Relaxed point defects in La2TiTe4Se (Pnma)

Each is one defect in a periodic cell, named by the atoms that it adds and removes. Nearby atoms may have rearranged, and its site needn't be the most stable one. Unless it was free, the lattice is the bulk crystal's, which may come from another functional.

Ti in place of one Se atom (La16Se7Te32Ti9, charge +4, atomic moments summing to 1.6 μB), loosely relaxed in r2SCAN+rVV10:
64
Lattice="0 8.9309 -8.0739 0 8.9309 8.0739 12.5175 0 0" pbc="T T T"
La 1.913 8.906 -7.554
Te 5.59 9.406 -6.46
Te 11.7 9.262 -5.562
Te 2.572 6.599 -5.292
Te 2.397 11.162 -5.107
Ti 12.39 6.65 -4.782
La 8.457 8.754 -4.776
Se 6.182 6.739 -4.55
La 4.058 8.748 -3.572
La 4.058 13.574 -3.572
Ti 0.067 11.16 -3.49
La 4.213 4.413 -3.405
Te 10.131 6.647 -3.031
Te 9.669 11.158 -2.928
Te 0.774 8.565 -2.666
Te 0.77 13.756 -2.667
Te 0.795 4.821 -2.617
Ti 6.712 11.164 -2.494
Te 7.014 8.704 -1.621
Te 7.017 13.624 -1.617
Te 6.982 4.836 -1.402
Te 4.002 11.161 -1.443
Te 3.657 2.228 -1.062
Te 3.858 6.675 -1.005
Te 3.858 15.646 -1.005
Se 0.136 11.161 -0.718
Se 0.074 2.23 -0.601
Ti 6.376 2.228 -0.647
La 10.503 4.444 -0.614
La 10.589 8.934 -0.638
La 10.586 13.388 -0.641
Ti 6.423 11.162 0.079
La 1.914 4.483 0.521
Se 12.403 6.726 0.502
La 2.007 8.955 0.465
La 2.01 13.365 0.465
Se 12.403 15.594 0.502
Ti 6.074 6.567 0.778
Ti 6.074 15.754 0.779
Te 8.678 2.229 1.025
Te 8.799 6.829 1.031
Te 8.799 15.494 1.035
Te 8.859 11.161 1.143
Te 5.589 3.984 1.612
Te 5.367 9.18 1.567
Te 5.367 13.142 1.569
Te 11.704 4.127 2.511
Te 11.764 9.308 2.524
Te 11.766 13.014 2.522
Te 2.57 6.794 2.785
Te 2.402 11.159 2.957
La 8.458 4.636 3.297
Ti 12.387 6.741 3.292
Se 6.183 6.65 3.523
La 8.231 8.932 3.502
La 8.232 13.39 3.504
Se 6.356 11.16 4.642
La 4.216 8.976 4.669
Ti 0.121 11.162 4.68
Te 10.127 6.745 5.042
Te 9.909 11.16 5.17
Te 0.793 8.571 5.453
Te 6.984 8.552 6.671
La 10.502 8.946 7.459

Ti in place of one Se atom (La16Se7Te32Ti9, charge +6), loosely relaxed in r2SCAN+rVV10:
64
Lattice="0 8.9309 -8.0739 0 8.9309 8.0739 12.5175 0 0" pbc="T T T"
La 1.923 8.912 -7.517
Te 5.651 9.489 -6.21
Te 11.819 9.28 -5.54
Te 2.548 6.476 -5.286
Te 2.569 11.16 -4.969
La 8.585 8.774 -4.785
Ti 12.365 6.636 -4.75
Se 6.218 6.651 -4.468
La 3.884 8.48 -3.483
La 3.883 13.842 -3.488
La 4.26 4.352 -3.385
Ti 0.14 11.161 -3.392
Ti 5.72 11.158 -3.389
Te 10.095 6.634 -3.016
Te 9.941 11.163 -2.967
Te 0.822 4.812 -2.6
Te 0.764 8.513 -2.613
Te 0.761 13.81 -2.61
Te 6.858 9.17 -2.043
Te 6.848 13.15 -2.042
Te 3.833 11.164 -1.438
Te 6.969 4.821 -1.309
Te 3.724 2.229 -0.976
Te 3.939 6.617 -0.886
Te 3.941 15.706 -0.892
Se 0.176 11.162 -0.656
Se 0.115 2.229 -0.596
La 10.536 4.447 -0.609
La 10.636 8.938 -0.638
La 10.633 13.385 -0.636
Ti 6.425 2.229 -0.55
Ti 6.352 11.159 -0.127
Se 12.403 6.714 0.53
La 1.991 8.969 0.479
La 1.995 13.355 0.481
Se 12.406 15.607 0.53
La 1.919 4.477 0.556
Te 8.765 2.23 1.039
Ti 6.071 6.459 0.961
Te 8.759 6.868 0.97
Te 8.801 11.16 0.97
Te 8.755 15.457 0.97
Ti 6.068 15.862 0.959
Te 5.438 9.169 1.433
Te 5.439 13.151 1.434
Te 5.653 3.902 1.862
Te 11.812 4.113 2.537
Te 11.731 9.323 2.537
Te 11.73 12.999 2.538
Te 2.547 6.917 2.778
Te 2.439 11.161 2.961
La 8.581 4.618 3.291
Ti 12.365 6.756 3.325
La 8.291 8.972 3.456
La 8.29 13.35 3.455
Se 6.219 6.741 3.607
Se 6.409 11.159 4.629
La 4.257 9.036 4.686
Ti 0.148 11.161 4.689
Te 10.094 6.752 5.059
Te 9.936 11.16 5.182
Te 0.824 8.578 5.473
Te 6.965 8.567 6.761
La 10.539 8.94 7.462

Ti in place of one Se atom (La16Se7Te32Ti9, charge +3, atomic moments summing to 2.3 μB), relaxed in r2SCAN+rVV10:
64
Lattice="0 8.9309 -8.0739 0 8.9309 8.0739 12.5175 0 0" pbc="T T T"
La 1.896 8.919 -7.513
Te 5.653 9.472 -6.261
Te 11.744 9.252 -5.549
Te 2.587 6.565 -5.274
Te 2.402 11.162 -5.068
Ti 12.401 6.638 -4.756
La 8.528 8.745 -4.751
Se 6.198 6.687 -4.479
La 4.027 8.668 -3.468
Ti 6.354 11.16 -3.496
La 4.019 13.655 -3.463
La 4.26 4.388 -3.406
Ti 0.069 11.163 -3.449
Te 10.131 6.619 -3.022
Te 9.813 11.164 -2.954
Te 0.812 4.807 -2.603
Te 0.781 8.551 -2.637
Te 0.775 13.776 -2.631
Te 6.977 8.953 -1.86
Te 6.97 13.365 -1.854
Te 3.859 11.159 -1.462
Te 6.947 4.838 -1.32
Te 3.691 2.227 -1.01
Te 3.878 6.61 -0.919
Te 3.878 15.714 -0.921
Se 0.135 11.162 -0.675
Se 0.08 2.23 -0.593
Ti 6.404 2.23 -0.559
La 10.512 4.453 -0.604
La 10.57 8.966 -0.638
La 10.564 13.362 -0.635
Ti 6.392 11.157 -0.331
Se 12.389 6.736 0.525
La 2.007 8.954 0.491
La 2.007 13.368 0.49
Se 12.388 15.587 0.53
La 1.897 4.471 0.559
Ti 6.034 6.538 0.935
Ti 6.032 15.778 0.934
Te 8.746 2.23 1.035
Te 8.749 6.858 1.005
Te 8.748 15.466 1.013
Te 8.772 11.159 1.063
Te 5.437 9.208 1.507
Te 5.434 13.108 1.507
Te 5.658 3.914 1.817
Te 11.747 4.143 2.523
Te 11.749 9.315 2.534
Te 11.754 13.005 2.532
Te 2.584 6.821 2.799
Te 2.43 11.161 2.971
La 8.53 4.649 3.322
Ti 12.4 6.755 3.318
La 8.235 8.959 3.473
La 8.236 13.36 3.473
Se 6.195 6.701 3.595
La 4.259 9.001 4.665
Ti 0.128 11.159 4.686
Se 6.392 11.16 4.682
Te 10.132 6.774 5.053
Te 9.921 11.16 5.168
Te 0.814 8.583 5.471
Te 6.945 8.552 6.751
La 10.515 8.937 7.471

Ti in place of one Se atom (La16Se7Te32Ti9, charge +1, atomic moments summing to 3.9 μB), relaxed in r2SCAN+rVV10:
64
Lattice="0 8.9309 -8.0739 0 8.9309 8.0739 12.5175 0 0" pbc="T T T"
La 1.931 8.909 -7.512
Te 5.635 9.481 -6.264
Te 11.778 9.252 -5.541
Te 2.613 6.635 -5.232
Te 2.373 11.163 -5.035
La 8.528 8.696 -4.821
Ti 12.418 6.65 -4.741
Se 6.195 6.672 -4.464
Ti 6.489 11.162 -3.873
La 4.28 4.42 -3.411
La 4.052 8.792 -3.418
Ti 0.063 11.16 -3.395
La 4.051 13.529 -3.417
Te 10.129 6.624 -3.02
Te 9.839 11.162 -2.978
Te 0.809 4.809 -2.587
Te 0.768 8.552 -2.604
Te 0.768 13.768 -2.601
Te 6.963 9.069 -1.973
Te 6.963 13.254 -1.971
Te 7 4.834 -1.333
Te 3.606 11.16 -1.236
Te 3.703 2.23 -1.016
Te 3.866 6.632 -0.936
Te 3.861 15.69 -0.938
Se 0.098 2.231 -0.584
Ti 6.419 2.23 -0.575
La 10.526 4.464 -0.595
La 10.562 8.978 -0.623
Se 0.097 11.16 -0.628
La 10.563 13.342 -0.621
Ti 6.21 11.162 -0.43
Se 12.403 6.729 0.547
Se 12.404 15.592 0.548
La 1.931 4.482 0.561
La 2 8.936 0.564
La 2 13.384 0.564
Ti 6.05 6.547 0.94
Ti 6.047 15.773 0.939
Te 8.761 2.23 1.031
Te 8.806 6.878 0.999
Te 8.7 11.161 1
Te 8.805 15.443 1.001
Te 5.433 9.234 1.501
Te 5.428 13.083 1.503
Te 5.637 3.907 1.81
Te 11.776 4.141 2.533
Te 11.738 9.309 2.557
Te 11.739 13.013 2.559
Te 2.609 6.755 2.843
Te 2.426 11.161 3.024
La 8.528 4.697 3.251
Ti 12.416 6.742 3.334
La 8.217 8.969 3.451
La 8.219 13.351 3.452
Se 6.193 6.717 3.61
La 4.281 8.97 4.661
Ti 0.122 11.161 4.708
Se 6.373 11.161 4.674
Te 10.125 6.768 5.056
Te 9.914 11.158 5.182
Te 0.811 8.583 5.486
Te 6.995 8.557 6.74
La 10.527 8.926 7.48

Ti in place of one Se atom (La16Se7Te32Ti9, charge +5, atomic moments summing to 0.8 μB), loosely relaxed in r2SCAN+rVV10:
64
Lattice="0 8.9309 -8.0739 0 8.9309 8.0739 12.5175 0 0" pbc="T T T"
La 1.919 8.917 -7.509
Te 5.64 9.476 -6.236
Te 11.807 9.273 -5.534
Te 2.575 6.508 -5.281
Te 2.551 11.157 -5.004
La 8.576 8.757 -4.76
Ti 12.393 6.637 -4.745
Se 6.224 6.652 -4.471
Ti 5.786 11.161 -3.586
La 4.264 4.361 -3.395
La 3.922 8.536 -3.431
Ti 0.125 11.161 -3.395
La 3.92 13.784 -3.433
Te 10.117 6.629 -3.011
Te 9.932 11.162 -2.963
Te 0.822 4.807 -2.594
Te 0.762 8.521 -2.608
Te 0.762 13.801 -2.608
Te 6.842 9.129 -2.036
Te 6.839 13.194 -2.036
Te 3.819 11.161 -1.45
Te 6.97 4.824 -1.312
Te 3.726 2.228 -0.981
Te 3.924 6.587 -0.883
Te 3.925 15.732 -0.887
Se 0.103 2.23 -0.582
Ti 6.426 2.228 -0.555
La 10.533 4.451 -0.598
La 10.619 8.947 -0.631
Se 0.162 11.162 -0.65
La 10.618 13.377 -0.63
Ti 6.313 11.162 -0.192
Se 12.402 6.721 0.533
La 2.006 8.963 0.484
La 2.007 13.358 0.485
Se 12.403 15.601 0.534
La 1.917 4.471 0.567
Ti 6.063 6.481 0.956
Te 8.755 6.866 0.977
Te 8.765 11.162 0.972
Te 8.753 15.458 0.977
Ti 6.061 15.841 0.955
Te 8.761 2.229 1.059
Te 5.444 9.185 1.44
Te 5.444 13.137 1.44
Te 5.644 3.914 1.838
Te 11.802 4.118 2.54
Te 11.732 9.319 2.543
Te 11.732 13.003 2.543
Te 2.574 6.882 2.789
Te 2.436 11.16 2.97
La 8.576 4.636 3.314
Ti 12.392 6.755 3.328
La 8.287 8.972 3.456
La 8.288 13.349 3.455
Se 6.224 6.739 3.603
Se 6.407 11.159 4.63
La 4.263 9.027 4.677
Ti 0.144 11.161 4.694
Te 10.116 6.765 5.062
Te 9.931 11.158 5.192
Te 0.821 8.582 5.478
Te 6.97 8.564 6.757
La 10.534 8.94 7.476

Ti in place of one Te atom (La16Se8Te31Ti9, charge +2, atomic moments summing to 3.3 μB), relaxed in r2SCAN+rVV10:
64
Lattice="0 8.9309 -8.0739 0 8.9309 8.0739 12.5175 0 0" pbc="T T T"
La 1.879 8.79 -7.466
Se 5.704 8.05 -5.863
Te 11.691 9.198 -5.445
Te 2.643 6.614 -5.117
Te 2.416 11.073 -5.07
Ti 12.451 6.618 -4.66
La 8.383 8.878 -4.522
Se 6.227 11.012 -4.241
La 4.271 13.331 -3.519
La 4.194 8.929 -3.357
Ti 0.077 11.096 -3.33
La 4.104 4.295 -3.24
Te 10.171 6.623 -2.965
Te 9.875 11.149 -2.835
Te 0.799 13.667 -2.558
Te 0.799 4.72 -2.499
Te 0.784 8.528 -2.528
Te 6.944 5.283 -1.862
Te 7.12 13.466 -1.637
Te 6.987 8.901 -1.427
Ti 6.674 2.603 -1.129
Te 3.721 11.205 -1.104
Te 3.783 6.711 -0.996
Te 3.78 15.522 -1.024
Te 3.866 1.97 -0.843
Se 0.108 2.135 -0.513
La 10.603 4.418 -0.514
La 10.536 8.9 -0.547
Se 0.098 11.11 -0.536
La 10.529 13.31 -0.525
Ti 6.26 11.407 -0.042
Ti 6.255 15.298 0.246
La 1.997 4.417 0.617
Se 12.43 6.656 0.618
Ti 6.162 6.882 0.569
La 1.971 8.894 0.62
La 1.976 13.326 0.633
Se 12.398 15.516 0.637
Te 8.644 2.189 1.004
Te 8.849 6.687 1.097
Te 8.745 11.081 1.154
Te 8.831 15.494 1.242
Ti 5.883 1.481 1.285
Te 5.518 4.287 1.27
Te 5.378 9.27 1.595
Te 5.403 13.284 1.824
Te 11.729 4.041 2.603
Te 11.695 9.217 2.644
Te 11.748 12.946 2.651
Te 2.601 6.643 2.919
Te 2.406 11.058 3.128
La 8.269 4.436 3.36
Ti 12.398 6.626 3.402
Se 6.185 6.66 3.546
La 8.253 8.846 3.541
La 8.398 13.264 3.513
Se 6.311 11.155 4.419
La 4.291 8.831 4.703
Ti 0.091 11.06 4.786
Te 10.077 6.612 5.097
Te 9.866 11.085 5.319
Te 0.767 8.482 5.55
Te 7.011 8.659 6.797
La 10.499 8.812 7.553

Ti in place of one Te atom (La16Se8Te31Ti9, charge +4), relaxed in r2SCAN+rVV10:
64
Lattice="0 8.9309 -8.0739 0 8.9309 8.0739 12.5175 0 0" pbc="T T T"
La 1.89 8.814 -7.469
Se 5.649 8.062 -5.826
Te 11.686 9.216 -5.442
Te 2.628 6.635 -5.121
Te 2.404 11.094 -5.074
Ti 12.429 6.62 -4.654
La 8.438 8.899 -4.527
Se 6.224 10.969 -4.332
La 4.249 13.335 -3.498
La 4.082 4.307 -3.329
La 4.108 8.97 -3.329
Ti 0.085 11.108 -3.329
Te 10.13 6.623 -2.959
Te 9.878 11.164 -2.822
Te 0.795 13.683 -2.557
Te 0.807 4.731 -2.51
Te 0.773 8.527 -2.527
Te 6.932 5.224 -1.765
Te 6.973 8.823 -1.469
Te 7.046 13.494 -1.531
Ti 6.756 2.605 -1.122
Te 3.726 11.21 -1.076
Te 3.802 6.693 -1.012
Te 3.775 15.544 -1.029
Te 3.937 2.023 -0.834
Se 0.125 2.152 -0.517
La 10.617 4.429 -0.518
La 10.557 8.901 -0.532
Se 0.109 11.119 -0.529
La 10.542 13.323 -0.518
Ti 6.34 11.222 -0.223
Ti 6.205 15.51 0.331
La 1.999 4.435 0.62
Se 12.426 6.657 0.619
Ti 6.134 6.864 0.609
La 1.964 8.888 0.621
La 1.973 13.346 0.637
Se 12.403 15.538 0.639
Te 8.637 2.191 0.999
Ti 5.936 1.391 1.134
Te 8.825 6.68 1.093
Te 8.744 11.081 1.137
Te 8.818 15.515 1.234
Te 5.54 4.248 1.346
Te 5.388 9.29 1.597
Te 5.461 13.257 1.728
Te 11.695 4.046 2.613
Te 11.675 9.226 2.654
Te 11.726 12.958 2.656
Te 2.587 6.646 2.922
Te 2.374 11.066 3.115
La 8.256 4.449 3.409
Ti 12.371 6.629 3.411
La 8.265 8.859 3.496
La 8.378 13.256 3.495
Se 6.165 6.686 3.566
Se 6.303 11.155 4.431
La 4.244 8.845 4.687
Ti 0.075 11.071 4.785
Te 10.045 6.631 5.121
Te 9.821 11.089 5.328
Te 0.765 8.493 5.549
Te 6.974 8.708 6.85
La 10.528 8.822 7.556

Ti in place of one Te atom (La16Se8Te31Ti9, charge +6), loosely relaxed in r2SCAN+rVV10:
64
Lattice="0 8.9309 -8.0739 0 8.9309 8.0739 12.5175 0 0" pbc="T T T"
La 1.898 8.821 -7.454
Se 5.647 8.14 -5.879
Te 11.682 9.218 -5.423
Te 2.614 6.631 -5.107
Te 2.403 11.105 -5.069
Ti 12.411 6.623 -4.638
La 8.425 8.903 -4.533
Se 6.177 11.045 -4.388
La 4.1 8.969 -3.352
La 4.175 13.349 -3.428
La 4.032 4.301 -3.302
Ti 0.094 11.117 -3.329
Te 10.031 6.618 -2.915
Te 9.88 11.158 -2.828
Te 0.776 4.743 -2.507
Te 0.762 8.515 -2.53
Te 0.783 13.696 -2.546
Te 6.986 5.219 -1.656
Te 6.949 8.856 -1.483
Te 7.019 13.49 -1.532
Ti 6.986 2.581 -1.347
Te 3.728 11.186 -1.072
Te 3.844 6.704 -0.988
Te 3.788 15.56 -1.01
Te 3.986 2.02 -0.85
Se 0.122 2.152 -0.517
La 10.629 4.443 -0.489
La 10.552 8.916 -0.53
Se 0.102 11.123 -0.516
La 10.532 13.32 -0.513
Ti 6.341 11.214 -0.214
Ti 6.202 15.41 0.347
La 1.995 4.424 0.614
Se 12.434 6.66 0.612
La 1.954 8.89 0.629
La 1.964 13.339 0.641
Ti 6.168 6.892 0.653
Se 12.416 15.528 0.652
Te 8.704 2.162 1.019
Ti 6.003 1.449 1.075
Te 8.854 6.715 1.128
Te 5.719 4.194 1.173
Te 8.725 11.079 1.154
Te 8.804 15.525 1.23
Te 5.382 9.296 1.62
Te 5.444 13.255 1.765
Te 11.7 4.044 2.619
Te 11.647 9.232 2.684
Te 11.675 12.959 2.682
Te 2.585 6.627 2.911
Te 2.351 11.057 3.144
La 8.298 4.45 3.414
Ti 12.363 6.628 3.412
Se 6.128 6.604 3.514
La 8.259 8.836 3.518
La 8.379 13.267 3.454
Se 6.285 11.166 4.346
La 4.211 8.821 4.688
Ti 0.067 11.076 4.787
Te 10.049 6.631 5.13
Te 9.722 11.109 5.363
Te 0.762 8.488 5.546
Te 6.933 8.697 6.864
La 10.555 8.799 7.564

Ti in place of one Te atom (La16Se8Te31Ti9, charge +3, atomic moments summing to 2.5 μB), relaxed in r2SCAN+rVV10:
64
Lattice="0 8.9309 -8.0739 0 8.9309 8.0739 12.5175 0 0" pbc="T T T"
La 1.885 8.797 -7.462
Se 5.687 8.074 -5.852
Te 11.682 9.207 -5.448
Te 2.627 6.621 -5.121
Te 2.423 11.082 -5.077
Ti 12.431 6.621 -4.662
La 8.374 8.874 -4.515
Se 6.225 11.035 -4.202
La 4.246 13.335 -3.484
La 4.051 4.297 -3.275
La 4.173 8.939 -3.347
Ti 0.077 11.098 -3.336
Te 10.138 6.62 -2.957
Te 9.873 11.154 -2.839
Te 0.796 13.672 -2.563
Te 0.79 4.725 -2.506
Te 0.777 8.526 -2.537
Te 6.921 5.24 -1.817
Te 7.112 13.488 -1.632
Te 6.978 8.895 -1.427
Ti 6.698 2.605 -1.086
Te 3.716 11.205 -1.085
Te 3.786 6.707 -1.008
Te 3.781 15.538 -1.017
Te 3.907 1.99 -0.847
La 10.533 8.901 -0.55
Se 0.124 2.138 -0.52
La 10.619 4.423 -0.513
Se 0.091 11.111 -0.539
La 10.525 13.316 -0.528
Ti 6.264 11.425 -0.05
Ti 6.25 15.322 0.264
La 1.999 4.42 0.613
Se 12.431 6.655 0.615
Ti 6.166 6.908 0.568
La 1.96 8.892 0.615
La 1.959 13.333 0.624
Se 12.397 15.528 0.632
Te 8.627 2.182 0.982
Te 8.847 6.684 1.091
Te 8.742 11.084 1.146
Te 5.561 4.292 1.221
Te 8.827 15.513 1.235
Ti 5.864 1.526 1.361
Te 5.388 9.29 1.602
Te 5.413 13.286 1.829
Te 11.722 4.036 2.599
Te 11.681 9.216 2.647
Te 11.736 12.952 2.645
Te 2.601 6.635 2.91
Te 2.382 11.059 3.115
La 8.272 4.445 3.366
Ti 12.391 6.625 3.398
Se 6.162 6.641 3.513
La 8.246 8.845 3.53
La 8.403 13.259 3.495
Se 6.299 11.177 4.462
La 4.271 8.828 4.684
Ti 0.082 11.062 4.78
Te 10.074 6.617 5.097
Te 9.844 11.089 5.321
Te 0.771 8.485 5.546
Te 7.002 8.687 6.762
La 10.512 8.814 7.544

Ti in place of one Te atom (La16Se8Te31Ti9, charge +5, atomic moments summing to 0.9 μB), loosely relaxed in r2SCAN+rVV10:
64
Lattice="0 8.9309 -8.0739 0 8.9309 8.0739 12.5175 0 0" pbc="T T T"
La 1.89 8.813 -7.463
Se 5.656 8.093 -5.881
Te 11.684 9.217 -5.439
Te 2.632 6.627 -5.124
Te 2.403 11.095 -5.072
Ti 12.427 6.623 -4.649
La 8.438 8.881 -4.521
Se 6.224 10.966 -4.327
La 4.228 13.334 -3.487
La 4.06 4.309 -3.315
La 4.11 8.956 -3.345
Ti 0.085 11.11 -3.329
Te 10.12 6.62 -2.951
Te 9.875 11.159 -2.824
Te 0.796 13.685 -2.556
Te 0.805 4.732 -2.512
Te 0.777 8.527 -2.53
Te 6.917 5.254 -1.787
Te 6.974 8.818 -1.471
Te 7.043 13.478 -1.541
Ti 6.854 2.638 -1.214
Te 3.728 11.199 -1.078
Te 3.807 6.695 -1.007
Te 3.768 15.541 -1.024
Te 3.971 2.033 -0.818
Se 0.131 2.151 -0.522
La 10.648 4.446 -0.509
La 10.56 8.905 -0.532
Se 0.105 11.118 -0.526
La 10.542 13.319 -0.519
Ti 6.341 11.195 -0.222
Ti 6.192 15.412 0.305
La 2.002 4.435 0.623
Se 12.433 6.665 0.624
Ti 6.14 6.872 0.616
La 1.959 8.893 0.622
La 1.958 13.337 0.633
Se 12.4 15.534 0.645
Te 8.656 2.202 1.011
Te 8.825 6.682 1.091
Te 8.74 11.08 1.137
Ti 5.967 1.445 1.158
Te 8.802 15.515 1.219
Te 5.584 4.249 1.338
Te 5.386 9.293 1.611
Te 5.441 13.241 1.741
Te 11.696 4.045 2.616
Te 11.652 9.231 2.67
Te 11.714 12.956 2.663
Te 2.583 6.647 2.924
Te 2.368 11.062 3.127
La 8.267 4.455 3.417
Ti 12.365 6.63 3.416
La 8.27 8.854 3.504
La 8.39 13.271 3.475
Se 6.155 6.678 3.561
Se 6.301 11.165 4.41
La 4.228 8.84 4.699
Ti 0.068 11.072 4.783
Te 10.04 6.63 5.127
Te 9.76 11.104 5.361
Te 0.758 8.491 5.553
Te 6.958 8.708 6.865
La 10.534 8.814 7.561

Ti in place of one La atom (La15Se8Te32Ti9, charge +1), loosely relaxed in r2SCAN+rVV10:
64
Lattice="0 8.9309 -8.0739 0 8.9309 8.0739 12.5175 0 0" pbc="T T T"
La 2.004 8.905 -7.522
Te 5.482 9.309 -6.623
Te 11.791 9.251 -5.448
Te 2.61 6.721 -5.183
Te 2.417 11.147 -5.074
Ti 12.416 6.625 -4.724
Se 6.167 6.715 -4.603
La 8.264 8.927 -4.607
La 4.23 4.47 -3.464
La 4.288 8.955 -3.461
La 4.23 13.373 -3.452
Se 6.346 11.185 -3.446
Ti 0.173 11.137 -3.329
Te 10.125 6.679 -3.001
Te 9.959 11.21 -2.905
Te 0.822 4.802 -2.598
Te 0.863 13.72 -2.576
Te 0.817 8.564 -2.466
Te 7.047 8.58 -1.454
Te 6.95 4.879 -1.448
Te 7.045 13.767 -1.44
Te 3.641 2.231 -1.173
Te 3.63 11.009 -1.06
Te 3.865 15.641 -1.054
Te 3.723 6.886 -0.921
Ti 6.359 2.253 -0.685
Ti 6.339 11.177 -0.674
Se 0.113 2.222 -0.573
La 10.504 4.41 -0.609
La 10.37 8.967 -0.604
Se 0.172 11.026 -0.534
La 10.554 13.384 -0.549
Ti 1.425 8.744 0.41
Se 12.394 6.787 0.52
La 2.045 4.48 0.554
La 2.069 13.371 0.573
Se 12.445 15.602 0.559
Ti 6.142 6.746 0.713
Ti 6.16 15.649 0.688
Te 8.67 2.249 1.034
Te 8.681 11.2 1.05
Te 8.88 6.666 1.157
Te 8.881 15.622 1.165
Te 5.436 4.127 1.467
Te 5.634 9.322 1.511
Te 5.454 13.052 1.464
Te 11.786 4.143 2.511
Te 11.853 9.308 2.483
Te 11.771 13 2.551
Te 2.557 6.952 2.664
Te 2.397 11.059 2.889
Ti 12.443 6.718 3.316
La 8.22 4.5 3.485
Se 6.135 6.697 3.487
La 8.249 8.902 3.474
La 8.235 13.415 3.487
La 4.282 8.972 4.567
Se 6.363 11.197 4.624
Ti 0.184 11.137 4.687
Te 10.145 6.694 5.058
Te 9.957 11.134 5.147
Te 0.795 8.547 5.475
Te 7.069 8.589 6.623
La 10.531 8.934 7.504
